Relaxed structures from a DFT study of interstitial H in amorphous In-Zn oxide (In:Zn = 2:1)

They can include metastable forms and reference structures, such as a clean host or a free molecule. Learned potentials proposed many of the starting structures, and made any amorphous part.

A periodic cell (HIn48O96Zn24, charge +1), relaxed in HSE06:
169
Lattice="12.9793 0 0 0 12.9793 0 0 0 12.9793" pbc="T T T"
O 10.564 5.148 0.046
H 7.783 4.433 0.061
In 7.397 1.564 0.248
Zn 10.323 3.251 0.408
O 0.395 1.757 0.488
In 4.295 7.639 0.509
In 12.539 10.974 0.473
O 4.762 5.647 0.611
O 2.206 6.992 0.639
In 10.311 8.625 0.599
O 10.92 12.465 0.574
Zn 7.713 6.839 0.779
O 12.062 7.208 0.786
Zn 7.138 9.952 0.786
O 9.003 10.438 0.811
O 5.313 1.336 0.903
O 8.427 3.212 0.957
In 2.708 4.909 1.036
O 6.32 8.192 0.995
O 3.983 9.649 1.11
Zn 1.923 0.531 1.276
O 7.724 0.144 1.749
In 5.639 12.338 1.772
Zn 0.704 7.313 1.912
O 11.511 9.782 1.872
O 0.765 11.982 1.904
In 0.35 3.173 1.978
O 9.327 7.346 1.979
In 2.302 10.472 1.998
O 11.258 3.699 2.159
In 10.857 5.865 2.195
O 3.476 12.353 2.158
In 9.655 12.061 2.263
O 2.18 2.029 2.529
O 1.056 5.115 2.525
O 7.233 5.758 2.504
O 3.926 4.086 2.628
Zn 8.207 4.057 2.712
O 6.444 10.59 2.667
In 4.275 2.06 2.766
In 5.244 5.607 2.83
O 3.98 7.284 2.913
In 5.092 9.063 2.908
O 1.185 8.928 3.016
O 9.726 1.056 3.413
O 12.128 7.009 3.507
Zn 12.86 12.742 3.502
O 5.549 0.572 3.595
O 12.775 1.804 3.603
In 12.081 9.231 3.715
O 11.304 11.676 3.842
In 7.616 0.936 3.878
O 9.539 5.274 3.929
In 8.317 7.07 3.911
In 10.922 2.608 4.024
O 3.539 10.181 3.978
O 7.522 3.009 4.146
O 8.519 11.803 4.052
Zn 3.296 12.339 4.09
Zn 2.615 8.184 4.255
O 6.466 8.202 4.289
In 0.426 5.655 4.478
In 7.456 10.133 4.528
O 9.141 8.88 4.681
In 1.486 2.084 4.819
O 1.36 12.893 4.815
O 3.629 2.163 4.85
O 5.448 5.051 4.877
O 11.869 4.248 5.036
In 10.059 12.524 5.313
O 1.653 4.226 5.404
Zn 7.3 4.343 5.494
In 3.731 4.147 5.647
O 1.416 7.185 5.612
O 11.998 9.273 5.736
O 3.947 8.213 5.819
O 10.734 1.482 5.933
O 7.662 6.273 5.891
O 8.075 0.586 6.033
In 10.292 5.123 6.003
In 5.609 6.936 5.956
O 3.604 12.311 6.006
In 4.085 10.268 6.108
O 6.271 10.658 6.182
Zn 4.255 1.195 6.407
In 10.086 9.114 6.507
Zn 0.502 8.629 6.735
In 1.521 12.166 6.779
O 8.76 3.97 6.924
O 10.17 6.976 6.936
O 9.92 11.197 6.934
O 0.838 2.2 6.977
Zn 2.817 7.083 7.025
O 1.895 10.095 7.009
Zn 6.81 12.499 7.018
O 4.125 5.671 7.07
Zn 0.692 4.232 7.238
Zn 12.118 1.371 7.294
In 9.118 1.956 7.254
O 3.601 2.881 7.363
Zn 8.104 7.071 7.657
O 12.652 12.52 7.663
O 5.384 0.613 7.816
O 11.817 4.697 7.843
O 6.076 7.633 7.88
O 8.534 9.098 8.063
In 6.447 9.69 8.21
O 4.396 10.398 8.25
O 0.1 7.708 8.436
O 6.218 3.807 8.638
O 2.349 12.972 8.599
O 10.823 1.882 8.697
In 2.13 2.091 8.713
O 1.902 4.85 8.706
In 11.302 6.61 8.658
In 4.129 4.395 8.792
In 9.144 11.232 8.834
O 7.106 11.609 8.773
O 8.063 1.35 8.931
Zn 8.003 4.43 8.878
O 2.964 7.793 8.899
In 2.467 9.811 9.07
In 4.272 12.323 9.141
In 6.091 1.904 9.406
Zn 1.423 6.559 9.434
O 8.527 6.317 9.458
O 10.573 8.33 9.642
In 12.533 12.219 9.647
In 11.6 3.523 9.723
In 4.894 7.554 9.834
O 0.58 10.376 9.763
O 3.813 2.45 10
O 0.542 2.509 10.092
O 10.469 12.33 10.087
O 9.322 3.733 10.173
O 6.425 8.861 10.237
In 8.512 8.415 10.332
In 9.478 1.489 10.425
O 4.689 5.605 10.409
In 12.329 8.902 10.447
O 11.511 5.493 10.49
O 5.459 0.201 10.619
O 3.321 11.045 10.651
O 8.513 10.518 10.759
O 0.644 7.371 11.129
Zn 6.938 11.898 11.055
In 9.355 5.526 11.341
O 6.27 2.643 11.616
O 3.849 8.403 11.573
O 0.019 12.431 11.63
Zn 1.905 11.845 11.698
O 8.352 0.293 11.795
O 10.899 2.243 11.79
In 1.549 2.626 11.906
In 4.401 1.529 11.967
In 5.4 4.507 11.985
O 11.323 9.878 12.056
Zn 4.489 10.239 12.084
In 9.758 11.513 12.057
O 9.028 7.543 12.169
Zn 1.912 8.388 12.219
O 2.563 0.644 12.312
In 12.536 5.857 12.293
O 7.468 5.205 12.483
Zn 11.968 0.856 12.572
O 3.437 3.435 12.575
O 6.006 11.253 12.752
O 0.863 4.385 12.89
O 1.461 10.179 12.907

A periodic cell (HIn48O96Zn24, charge +1), relaxed in r2SCAN:
169
Lattice="12.9793 0 0 0 12.9793 0 0 0 12.9793" pbc="T T T"
O 10.578 5.158 0.082
In 7.422 1.565 0.256
Zn 10.406 3.261 0.402
In 4.342 7.643 0.439
O 0.395 1.741 0.519
O 2.267 6.982 0.525
In 12.536 10.996 0.505
O 4.799 5.64 0.619
In 10.332 8.626 0.625
O 10.902 12.491 0.594
Zn 7.703 6.773 0.743
Zn 7.136 9.924 0.756
O 8.986 10.416 0.798
O 5.341 1.365 0.946
O 12.109 7.233 0.883
In 2.761 4.908 0.979
O 6.343 8.18 1.02
O 4 9.65 1.089
O 8.665 2.927 1.196
Zn 1.941 0.531 1.285
In 5.623 12.308 1.724
O 7.723 0.117 1.793
Zn 0.852 7.25 1.851
O 0.761 11.985 1.931
In 0.423 3.224 1.969
O 9.318 7.324 1.99
O 11.408 9.888 1.973
In 2.31 10.468 2.013
O 3.463 12.338 2.103
O 11.356 3.751 2.165
In 10.85 5.849 2.206
In 9.651 11.904 2.263
H 9.301 1.866 2.382
O 2.208 2.038 2.537
O 1.089 5.248 2.515
O 7.244 5.75 2.515
Zn 8.132 4.026 2.706
O 3.889 4.119 2.662
O 6.479 10.587 2.663
In 4.324 2.103 2.785
In 5.239 5.627 2.827
O 3.954 7.297 2.917
In 5.107 9.057 2.892
O 1.186 8.843 2.985
O 9.591 1.442 3.234
Zn 12.877 12.827 3.486
O 5.43 0.438 3.629
O 12.785 1.88 3.615
O 11.943 6.952 3.684
In 12.095 9.069 3.7
O 11.212 11.976 3.792
In 7.488 0.897 3.92
O 9.508 5.092 3.948
In 8.328 7.07 3.908
O 7.179 2.98 4.047
O 3.537 10.194 3.961
In 10.982 2.783 4.069
O 8.523 11.883 4.086
Zn 3.439 12.392 4.067
Zn 2.636 8.188 4.262
O 6.473 8.214 4.306
In 0.454 5.713 4.493
In 7.455 10.16 4.545
O 9.171 8.925 4.635
In 1.523 2.108 4.813
O 1.382 12.923 4.778
O 3.679 2.191 4.862
O 5.45 5.106 4.889
O 11.95 4.309 5.167
O 1.672 4.259 5.397
Zn 7.288 4.334 5.426
In 10.056 12.521 5.412
O 1.402 7.249 5.63
In 3.743 4.183 5.661
O 12.033 9.401 5.71
O 3.943 8.235 5.835
O 10.686 1.537 5.861
O 7.695 6.281 5.864
O 8.057 0.614 6.04
In 10.285 5.163 6.034
In 5.612 6.958 5.963
O 3.6 12.347 6.015
In 4.067 10.298 6.113
O 6.265 10.706 6.194
Zn 4.267 1.22 6.424
In 10.114 9.135 6.49
In 1.497 12.184 6.742
Zn 0.468 8.666 6.769
O 8.701 3.988 6.884
O 10.186 7.041 6.891
O 0.804 2.238 6.952
Zn 2.794 7.108 7.033
O 1.887 10.11 7.007
O 9.935 11.198 6.97
O 4.109 5.701 7.109
Zn 6.819 12.523 7.08
Zn 12.091 1.405 7.238
Zn 0.586 4.262 7.19
In 9.099 1.994 7.27
O 3.602 2.899 7.372
Zn 8.105 7.114 7.618
O 12.6 12.545 7.604
O 5.379 0.635 7.84
O 11.73 4.737 7.877
O 6.081 7.623 7.897
O 8.486 9.112 7.996
In 6.428 9.708 8.225
O 4.388 10.429 8.268
O 0.022 7.723 8.446
O 2.275 0.013 8.609
O 10.816 1.889 8.657
In 2.091 2.138 8.697
O 6.222 3.878 8.721
O 1.817 4.827 8.692
In 11.149 6.661 8.725
In 4.092 4.412 8.831
O 7.127 11.618 8.811
O 8.042 1.335 8.927
Zn 8.021 4.481 8.857
O 2.918 7.788 8.901
In 9.177 11.163 8.877
In 2.464 9.825 9.081
In 4.221 12.378 9.17
In 6.089 1.938 9.436
O 8.74 6.34 9.354
Zn 1.346 6.552 9.4
O 10.538 8.569 9.529
In 12.578 12.316 9.624
In 11.579 3.545 9.738
In 4.877 7.544 9.822
O 0.587 10.438 9.757
O 3.802 2.445 9.997
O 0.495 2.461 10.094
O 9.311 3.716 10.148
O 10.487 12.348 10.092
O 6.435 8.841 10.251
In 9.479 1.476 10.415
In 8.518 8.406 10.354
In 12.322 8.957 10.42
O 11.476 5.531 10.527
O 4.58 5.621 10.465
O 5.455 0.218 10.648
O 3.306 11.078 10.669
O 8.496 10.514 10.799
Zn 6.939 11.909 11.022
O 0.619 7.403 11.122
In 9.296 5.475 11.404
O 3.847 8.461 11.528
O 6.314 2.643 11.639
O 0.01 12.454 11.645
Zn 1.889 11.858 11.722
O 8.357 0.286 11.798
O 10.931 2.269 11.761
In 1.529 2.609 11.906
In 4.407 1.578 11.998
In 5.599 4.595 11.959
O 9.175 7.578 12.146
O 11.347 9.889 12.094
Zn 4.481 10.281 12.076
In 9.778 11.526 12.053
Zn 1.917 8.422 12.17
O 2.572 0.64 12.321
O 7.426 5.472 12.302
In 12.527 5.902 12.313
Zn 11.959 0.872 12.588
O 3.41 3.416 12.575
O 6.02 11.252 12.741
O 0.838 4.386 12.912
O 1.457 10.181 12.92

A periodic cell (HIn48O96Zn24, charge +1), relaxed in HSE06:
169
Lattice="12.9793 0 0 0 12.9793 0 0 0 12.9793" pbc="T T T"
O 10.573 5.153 0.081
In 7.406 1.572 0.255
Zn 10.388 3.262 0.407
In 4.351 7.63 0.441
O 0.378 1.744 0.528
O 2.284 6.961 0.527
In 12.532 10.983 0.523
O 4.806 5.631 0.585
In 10.336 8.626 0.638
O 10.898 12.466 0.585
Zn 7.705 6.784 0.748
Zn 7.133 9.94 0.763
O 8.994 10.423 0.813
O 5.33 1.352 0.928
O 12.107 7.21 0.881
In 2.771 4.893 0.95
O 6.339 8.189 1.014
O 3.986 9.628 1.088
O 8.643 2.926 1.199
Zn 1.94 0.527 1.282
In 5.619 12.322 1.727
O 7.719 0.135 1.795
Zn 0.857 7.202 1.849
O 0.764 11.97 1.938
In 0.422 3.224 1.973
O 9.323 7.324 1.992
O 11.444 9.849 1.979
In 2.31 10.454 2.005
O 3.466 12.317 2.108
O 11.356 3.753 2.181
In 10.842 5.844 2.207
In 9.616 11.945 2.252
H 9.279 1.911 2.397
O 2.205 2.025 2.539
O 1.118 5.215 2.533
O 7.224 5.758 2.518
O 3.92 4.096 2.596
Zn 8.125 4.037 2.715
O 6.453 10.596 2.662
In 4.304 2.094 2.782
In 5.229 5.616 2.82
O 3.973 7.29 2.907
In 5.102 9.055 2.88
O 1.208 8.821 2.968
O 9.569 1.489 3.245
Zn 12.874 12.824 3.491
O 5.438 0.472 3.61
O 12.805 1.892 3.626
O 11.982 6.92 3.656
In 12.142 9.014 3.679
O 11.167 12.044 3.76
In 7.483 0.919 3.925
In 8.307 7.074 3.903
O 9.494 5.152 3.95
O 3.537 10.18 3.961
In 11.004 2.76 4.08
O 7.193 2.992 4.068
O 8.496 11.892 4.081
Zn 3.41 12.371 4.063
Zn 2.648 8.176 4.261
O 6.46 8.222 4.295
In 0.46 5.683 4.497
In 7.433 10.166 4.532
O 9.123 8.922 4.647
In 1.524 2.107 4.833
O 1.364 12.93 4.809
O 3.665 2.203 4.867
O 5.414 5.114 4.881
O 11.918 4.313 5.155
O 1.671 4.249 5.412
Zn 7.277 4.348 5.437
In 10.028 12.517 5.403
O 1.406 7.231 5.623
In 3.736 4.18 5.686
O 12.02 9.363 5.675
O 3.944 8.239 5.839
O 10.69 1.514 5.871
O 7.67 6.286 5.866
O 8.065 0.62 6.041
In 10.274 5.173 6.023
In 5.605 6.963 5.954
O 3.602 12.333 5.998
In 4.074 10.293 6.113
O 6.263 10.698 6.188
Zn 4.247 1.214 6.433
In 10.105 9.133 6.461
Zn 0.462 8.658 6.759
In 1.513 12.187 6.759
O 8.72 3.984 6.882
O 10.185 7.041 6.89
O 0.811 2.24 6.975
Zn 2.806 7.102 7.037
O 1.885 10.118 7.014
O 9.957 11.192 6.962
O 4.123 5.698 7.113
Zn 6.816 12.523 7.072
Zn 0.61 4.263 7.23
Zn 12.096 1.393 7.258
In 9.109 1.994 7.269
O 3.601 2.903 7.381
Zn 8.098 7.124 7.622
O 12.637 12.549 7.643
O 5.383 0.634 7.838
O 11.74 4.744 7.885
O 6.075 7.646 7.876
O 8.503 9.124 7.994
In 6.438 9.711 8.219
O 4.396 10.437 8.262
O 0.02 7.717 8.441
O 2.331 0.031 8.582
O 10.81 1.896 8.668
In 2.103 2.134 8.714
O 6.225 3.872 8.735
O 1.852 4.862 8.693
In 11.157 6.661 8.715
In 4.102 4.414 8.834
O 7.143 11.615 8.797
O 8.045 1.381 8.934
Zn 8.032 4.469 8.868
O 2.928 7.811 8.905
In 9.174 11.147 8.863
In 2.466 9.837 9.072
In 4.242 12.372 9.17
In 6.08 1.939 9.429
O 8.73 6.345 9.356
Zn 1.353 6.575 9.412
O 10.548 8.54 9.553
In 12.539 12.252 9.635
In 11.569 3.556 9.73
In 4.882 7.556 9.815
O 0.58 10.406 9.758
O 3.821 2.453 9.985
O 0.512 2.521 10.093
O 10.469 12.324 10.081
O 9.329 3.73 10.165
O 6.453 8.827 10.224
In 9.477 1.485 10.418
O 4.627 5.632 10.444
In 8.528 8.407 10.358
In 12.318 8.938 10.44
O 11.483 5.535 10.525
O 5.452 0.232 10.642
O 3.302 11.075 10.657
O 8.499 10.514 10.794
Zn 6.945 11.93 11.039
O 0.614 7.404 11.139
In 9.315 5.496 11.4
O 3.864 8.447 11.539
O 0.004 12.448 11.628
O 6.296 2.66 11.654
Zn 1.885 11.861 11.717
O 8.361 0.298 11.804
O 10.916 2.251 11.77
In 1.494 2.609 11.921
In 5.648 4.625 11.935
In 4.39 1.602 11.989
O 9.191 7.594 12.144
O 11.351 9.887 12.105
Zn 4.47 10.276 12.086
In 9.777 11.51 12.051
Zn 1.929 8.413 12.185
O 2.566 0.645 12.317
O 7.457 5.487 12.297
In 12.515 5.89 12.315
Zn 11.953 0.856 12.589
O 3.356 3.401 12.557
O 6.011 11.259 12.747
O 0.82 4.389 12.929
O 1.452 10.183 12.925

A periodic cell (HIn48O96Zn24, charge +1), relaxed in r2SCAN:
169
Lattice="12.9793 0 0 0 12.9793 0 0 0 12.9793" pbc="T T T"
O 10.585 5.147 0.061
In 7.448 1.552 0.249
O 0.492 1.789 0.418
Zn 10.411 3.25 0.39
In 4.351 7.664 0.437
O 2.275 7.009 0.541
In 12.546 10.999 0.483
In 10.334 8.618 0.607
O 10.925 12.508 0.57
O 4.816 5.678 0.658
Zn 7.693 6.765 0.735
Zn 7.145 9.933 0.745
O 12.11 7.226 0.844
O 8.997 10.418 0.782
O 5.381 1.359 0.964
In 2.78 4.934 1
O 6.357 8.191 1.019
O 4.018 9.666 1.086
O 8.671 2.926 1.191
Zn 1.971 0.544 1.26
In 5.632 12.305 1.728
O 7.747 0.105 1.784
Zn 0.834 7.272 1.837
In 0.452 3.209 1.91
O 0.774 12.002 1.9
O 9.329 7.314 1.984
O 11.415 9.886 1.951
In 2.318 10.474 2.003
O 11.387 3.75 2.132
O 3.478 12.331 2.106
In 10.864 5.844 2.18
In 9.673 11.904 2.244
H 9.312 1.866 2.372
O 2.235 2.03 2.543
O 1.085 5.231 2.476
O 7.247 5.753 2.527
Zn 8.134 4.026 2.695
O 3.893 4.131 2.694
O 6.492 10.588 2.658
In 4.355 2.123 2.8
In 5.242 5.639 2.854
O 3.958 7.308 2.936
In 5.119 9.059 2.892
O 1.189 8.861 2.98
O 9.603 1.451 3.226
Zn 12.89 12.828 3.459
O 5.441 0.439 3.633
O 12.795 1.879 3.571
O 11.982 6.957 3.634
In 12.095 9.083 3.688
O 11.232 11.965 3.779
In 7.502 0.895 3.909
O 9.53 5.063 3.936
In 8.339 7.07 3.901
In 11.002 2.799 4.041
O 7.164 2.977 4.024
O 3.549 10.19 3.964
O 8.541 11.88 4.072
Zn 3.455 12.394 4.066
Zn 2.639 8.189 4.261
O 6.482 8.217 4.311
In 0.474 5.706 4.461
In 7.468 10.161 4.541
O 9.185 8.925 4.623
In 1.539 2.109 4.769
O 1.395 12.92 4.756
O 3.697 2.194 4.885
O 5.445 5.099 4.917
O 11.964 4.32 5.164
O 1.688 4.255 5.377
Zn 7.282 4.326 5.409
In 10.07 12.516 5.394
O 1.409 7.236 5.62
In 3.748 4.166 5.716
O 12.032 9.397 5.701
O 10.685 1.539 5.826
O 7.707 6.275 5.848
O 3.946 8.217 5.846
O 8.052 0.61 6.029
In 10.275 5.149 6.035
In 5.617 6.951 5.97
O 3.608 12.34 6.017
In 4.073 10.285 6.104
O 6.275 10.703 6.192
Zn 4.265 1.209 6.439
In 10.115 9.135 6.486
In 1.49 12.161 6.711
Zn 0.471 8.652 6.751
O 0.774 2.239 6.894
O 8.669 3.981 6.887
O 10.176 7.038 6.881
Zn 2.796 7.073 7.03
O 1.891 10.095 6.986
O 9.925 11.201 6.959
Zn 0.539 4.263 7.141
Zn 6.817 12.513 7.072
Zn 12.077 1.388 7.211
In 9.109 1.991 7.244
O 4.117 5.672 7.162
O 3.586 2.859 7.432
Zn 8.114 7.11 7.609
O 12.598 12.536 7.582
O 5.389 0.643 7.856
O 11.686 4.732 7.854
O 6.091 7.608 7.899
O 8.487 9.114 7.991
In 6.425 9.695 8.225
O 4.388 10.419 8.253
O 0.005 7.727 8.429
O 10.811 1.889 8.624
O 2.254 12.965 8.587
In 1.986 2.103 8.655
O 1.757 4.841 8.651
In 11.139 6.653 8.716
O 6.174 3.823 8.782
O 7.107 11.61 8.82
O 8.103 1.251 8.899
In 4.011 4.371 8.895
Zn 7.979 4.475 8.864
O 2.917 7.775 8.895
In 9.168 11.176 8.867
In 2.464 9.81 9.066
In 4.206 12.367 9.145
O 8.709 6.321 9.352
Zn 1.325 6.558 9.381
In 6.209 1.884 9.451
O 10.527 8.54 9.538
In 12.604 12.313 9.608
In 11.566 3.542 9.721
O 0.586 10.424 9.729
In 4.875 7.516 9.82
O 0.414 2.427 10.074
O 9.286 3.69 10.139
O 10.507 12.34 10.078
O 3.413 2.538 10.173
O 6.428 8.829 10.249
In 9.52 1.448 10.403
In 8.511 8.399 10.353
In 12.317 8.954 10.405
O 11.46 5.522 10.512
O 4.561 5.602 10.49
O 5.43 0.242 10.616
O 3.314 11.069 10.647
O 8.509 10.509 10.787
Zn 6.936 11.898 11.007
O 0.62 7.403 11.105
In 9.274 5.454 11.401
O 3.85 8.458 11.52
O 6.315 2.616 11.619
O 0.035 12.435 11.629
Zn 1.916 11.853 11.724
O 8.349 0.275 11.771
O 10.924 2.25 11.767
In 1.679 2.664 11.778
In 4.437 1.553 12.028
In 5.557 4.565 12.009
In 9.792 11.527 12.041
O 9.148 7.562 12.149
O 11.35 9.884 12.08
Zn 4.488 10.277 12.059
Zn 1.918 8.414 12.158
O 2.626 0.606 12.332
O 7.406 5.434 12.316
In 12.542 5.881 12.285
Zn 12.033 0.891 12.555
O 3.551 3.428 12.678
O 6.024 11.261 12.719
O 0.933 4.411 12.82
O 1.468 10.175 12.911

A periodic cell (HIn48O96Zn24, charge +1), relaxed in HSE06:
169
Lattice="12.9793 0 0 0 12.9793 0 0 0 12.9793" pbc="T T T"
O 10.579 5.138 0.056
In 7.435 1.558 0.247
O 0.489 1.801 0.417
Zn 10.392 3.248 0.395
In 4.358 7.654 0.442
O 2.29 6.995 0.548
In 12.543 10.986 0.499
O 4.821 5.675 0.638
In 10.337 8.616 0.62
O 10.925 12.484 0.56
Zn 7.688 6.77 0.736
O 12.105 7.201 0.837
Zn 7.144 9.947 0.753
O 9.007 10.426 0.797
O 5.372 1.348 0.947
In 2.79 4.927 0.983
O 6.352 8.2 1.015
O 4.005 9.647 1.086
O 8.649 2.926 1.193
Zn 1.972 0.543 1.257
In 5.63 12.32 1.732
O 7.745 0.124 1.787
Zn 0.833 7.229 1.836
In 0.453 3.207 1.911
O 0.778 11.99 1.904
O 9.334 7.313 1.985
O 11.453 9.846 1.954
In 2.318 10.463 1.994
O 11.387 3.751 2.145
O 3.483 12.311 2.109
In 10.854 5.838 2.179
In 9.64 11.946 2.233
H 9.286 1.914 2.386
O 2.235 2.017 2.549
O 1.116 5.194 2.49
O 7.229 5.76 2.53
O 3.925 4.111 2.64
Zn 8.127 4.036 2.708
O 6.468 10.598 2.656
In 4.339 2.115 2.8
In 5.233 5.631 2.851
O 3.975 7.302 2.931
In 5.114 9.059 2.882
O 1.212 8.843 2.965
O 9.578 1.502 3.238
Zn 12.888 12.823 3.463
O 5.45 0.47 3.615
O 12.816 1.888 3.576
O 12.032 6.925 3.597
In 12.143 9.028 3.667
O 11.185 12.032 3.746
In 7.497 0.916 3.916
O 9.516 5.13 3.941
In 8.319 7.071 3.897
In 11.027 2.774 4.049
O 7.176 2.989 4.047
O 3.553 10.178 3.967
O 8.514 11.888 4.068
Zn 3.432 12.373 4.061
Zn 2.651 8.177 4.261
O 6.469 8.225 4.3
In 0.482 5.673 4.464
In 7.447 10.166 4.527
O 9.137 8.921 4.633
In 1.542 2.106 4.784
O 1.377 12.926 4.786
O 3.686 2.203 4.893
O 5.412 5.107 4.912
O 11.935 4.322 5.146
O 1.688 4.242 5.389
Zn 7.27 4.342 5.422
In 10.041 12.51 5.387
O 1.412 7.216 5.614
In 3.743 4.161 5.741
O 12.02 9.356 5.664
O 10.69 1.514 5.835
O 7.679 6.282 5.852
O 3.945 8.22 5.852
O 8.061 0.615 6.032
In 10.27 5.156 6.027
In 5.609 6.956 5.963
O 3.611 12.325 6
In 4.081 10.28 6.104
O 6.275 10.695 6.187
Zn 4.243 1.202 6.453
In 10.105 9.13 6.455
Zn 0.465 8.644 6.741
In 1.508 12.163 6.726
O 0.779 2.243 6.916
O 8.688 3.976 6.884
O 10.173 7.037 6.88
Zn 2.807 7.064 7.037
O 1.886 10.102 6.994
O 9.951 11.192 6.953
Zn 6.817 12.511 7.066
Zn 12.082 1.377 7.228
In 9.121 1.992 7.242
Zn 0.566 4.266 7.181
O 4.131 5.666 7.165
O 3.582 2.862 7.444
Zn 8.105 7.119 7.613
O 12.637 12.541 7.619
O 5.395 0.64 7.855
O 11.694 4.742 7.853
O 6.082 7.631 7.88
O 8.502 9.124 7.987
In 6.434 9.697 8.22
O 4.397 10.427 8.248
O 12.976 7.725 8.426
O 2.31 0.001 8.558
O 10.808 1.896 8.633
O 1.791 4.886 8.646
In 1.991 2.093 8.671
In 11.143 6.656 8.707
O 6.174 3.812 8.796
O 7.126 11.606 8.809
O 8.107 1.296 8.907
In 4.013 4.371 8.899
Zn 7.987 4.462 8.877
O 2.927 7.8 8.901
In 9.168 11.148 8.855
In 2.467 9.823 9.056
In 4.227 12.361 9.145
In 6.205 1.882 9.446
O 8.696 6.326 9.356
Zn 1.33 6.587 9.395
O 10.532 8.516 9.562
In 12.561 12.244 9.615
In 11.555 3.556 9.711
O 0.578 10.391 9.731
In 4.879 7.525 9.815
O 0.428 2.504 10.073
O 10.487 12.315 10.066
O 3.409 2.546 10.17
O 9.305 3.703 10.154
O 6.443 8.814 10.224
In 9.521 1.451 10.404
In 8.517 8.395 10.361
In 12.311 8.934 10.425
O 11.464 5.529 10.506
O 4.598 5.61 10.468
O 5.428 0.256 10.61
O 3.311 11.067 10.636
O 8.514 10.505 10.785
Zn 6.945 11.914 11.021
O 0.614 7.406 11.122
In 9.282 5.469 11.4
O 3.867 8.445 11.531
O 6.298 2.627 11.629
O 0.031 12.431 11.607
Zn 1.912 11.861 11.717
O 8.354 0.284 11.777
O 10.907 2.227 11.778
In 1.668 2.682 11.783
In 4.425 1.572 12.02
In 5.577 4.583 11.993
In 9.792 11.512 12.04
O 11.353 9.881 12.091
Zn 4.478 10.274 12.069
O 9.158 7.572 12.151
Zn 1.929 8.407 12.175
O 2.624 0.616 12.329
O 7.418 5.444 12.304
In 12.529 5.868 12.283
Zn 12.039 0.881 12.552
O 3.527 3.433 12.659
O 6.017 11.266 12.724
O 0.926 4.421 12.828
O 1.463 10.18 12.914
